Relaxed structures from a DFT study of the aqueous cleavage of the Si-N bond of SiH(NH2)2-NHSiH3 (a cluster model of hydrogen-rich nitride or polysilazane) by water; 3 further explicit waters

They can include metastable forms and fragments. Learned potentials proposed many of the starting structures.

The reactants' complex (17 H, 3 N, 4 O and 2 Si atoms, singlet), relaxed in B3LYP-D4 in a continuum of water:
26
pbc="F F F"
N 1.279 -0.042 -2.084
Si 1.614 0.682 -0.542
N 2.309 -0.612 0.384
N 0.156 1.229 0.177
Si -0.327 2.787 0.741
O -0.785 -1.949 -1.546
O -2.836 -0.508 -0.451
O 0.217 -2.466 1.021
O -1.91 -0.968 2.108
H 2.032 -0.58 -2.517
H 0.884 0.581 -2.792
H 2.486 1.881 -0.618
H 3.001 -1.196 -0.091
H 2.685 -0.353 1.298
H -0.557 0.502 0.281
H -1.518 3.295 0.008
H -0.684 2.761 2.185
H 0.802 3.726 0.538
H -0.463 -2.281 -0.676
H -0.085 -1.297 -1.809
H -2.765 0.413 -0.744
H -2.11 -0.988 -0.931
H -0.473 -1.938 1.483
H 0.956 -1.828 0.852
H -2.299 -0.721 1.232
H -1.606 -0.131 2.491

The products' complex (17 H, 3 N, 4 O and 2 Si atoms, singlet), relaxed in B3LYP-D4 in a continuum of water:
26
pbc="F F F"
N -0.165 1.203 1.35
Si 0.359 1.166 -0.624
N 0.729 1.354 -2.591
N -2.937 -0.64 0.77
Si -2.43 -2.248 1.22
O -1.076 0.438 -1.048
O 1.693 0.331 -0.337
O 2.239 -1.074 1.787
O 3.451 -0.433 -2.098
H -0.213 0.275 1.783
H 0.549 1.722 1.869
H 0.338 2.652 -0.554
H 1.618 1.836 -2.756
H 0.794 0.448 -3.064
H -3.052 0.021 1.542
H -1.138 -2.119 1.936
H -3.385 -2.976 2.099
H -2.253 -3.025 -0.029
H -1.696 0.099 -0.351
H 2.768 -0.136 -1.41
H -1.059 1.67 1.532
H 2.508 -0.445 2.472
H -3.779 -0.589 0.191
H 2.015 -0.501 0.981
H 0.003 1.891 -3.075
H 4.118 -0.921 -1.594

An intermediate (17 H, 3 N, 4 O and 2 Si atoms, singlet), relaxed in B3LYP-D4 in a continuum of water:
26
pbc="F F F"
N 0.7 -2.896 0.345
Si 1.18 -0.911 -0.131
N 0.01 -1.055 -1.43
N 0.618 -0.481 1.46
Si 0.538 1.121 2.097
O 1.589 0.739 -0.569
O 0.168 2.475 -2.142
O -2.452 -0.234 -0.399
O -2.348 2.463 -0.85
H 0.957 -3.532 -0.416
H -0.291 -3.062 0.547
H 2.559 -1.45 -0.282
H 0.131 -0.409 -2.208
H -0.229 -1.975 -1.794
H 0.229 -1.199 2.069
H 1.861 1.793 2.183
H -0.374 2.035 1.361
H 0.009 1 3.484
H 2.498 1.002 -0.373
H 0.693 1.859 -1.577
H 1.226 -3.207 1.167
H -0.716 2.501 -1.714
H -1.562 -0.54 -0.743
H -2.42 -0.41 0.554
H -2.155 2.877 0.005
H -2.418 1.496 -0.646

An intermediate (17 H, 3 N, 4 O and 2 Si atoms, singlet), relaxed in B3LYP-D4 in a continuum of water:
26
pbc="F F F"
N -0.515 1.462 -1.676
Si 0.073 -0.102 -1.273
N -0.347 -0.738 -3.119
N 0.633 0.565 0.531
Si 1.837 1.887 0.58
O -1.314 -1.637 1.83
O -0.877 -1.307 -0.68
O -1.864 0.877 2.085
O 1.247 -1.828 2.171
H -0.987 1.662 -2.554
H -0.733 2.17 -0.981
H 1.49 -0.451 -1.537
H 0.15 -0.211 -3.846
H -0.065 -1.717 -3.224
H -0.213 0.832 1.076
H 2.79 1.693 -0.532
H 2.549 1.836 1.877
H 1.109 3.165 0.443
H -1.942 -2.345 2.026
H 1.575 -2.561 1.629
H 1.003 -0.262 1.038
H -1.06 -1.439 0.322
H -1.689 1.148 2.998
H -1.737 -0.133 2.074
H -1.346 -0.698 -3.349
H 0.234 -1.868 2.091

An intermediate (17 H, 3 N, 4 O and 2 Si atoms, singlet), relaxed in B3LYP-D4 in a continuum of water:
26
pbc="F F F"
N 1.056 0.93 -1.658
Si 0.46 -0.428 -0.738
N -0.623 -1.041 -2.308
N 1.72 0.128 0.821
Si 1.262 -0.737 2.321
O -0.817 -0.318 0.226
O -0.41 3.253 -0.752
O -1.679 1.861 1.318
O -2.238 -2.438 0.792
H 0.933 0.932 -2.67
H 0.086 2.475 -1.106
H 1.217 -1.706 -0.791
H -1.306 -0.339 -2.612
H -1.164 -1.869 -2.042
H 2.702 -0.035 0.569
H 0.856 -2.113 1.973
H 0.196 0.015 3.005
H 2.461 -0.797 3.194
H 1.637 1.143 0.96
H -1.675 -2.986 1.356
H 1.98 1.301 -1.44
H -0.914 2.87 0.001
H -2.643 1.836 1.233
H -1.351 0.991 0.902
H -0.07 -1.299 -3.132
H -1.674 -1.628 0.575

A reactant or product on its own (6 H, 2 N, 1 O and 1 Si atoms, singlet), relaxed in B3LYP-D4 in a continuum of water:
10
pbc="F F F"
N -1.195 0.892 0.325
Si 0.272 0.028 0.226
N -0.067 -1.493 -0.471
O 1.466 0.615 -0.78
H -1.302 1.662 0.982
H -1.815 0.998 -0.477
H 0.831 0.066 1.602
H -0.856 -2.045 -0.143
H 0.685 -2.09 -0.809
H 1.982 1.368 -0.455
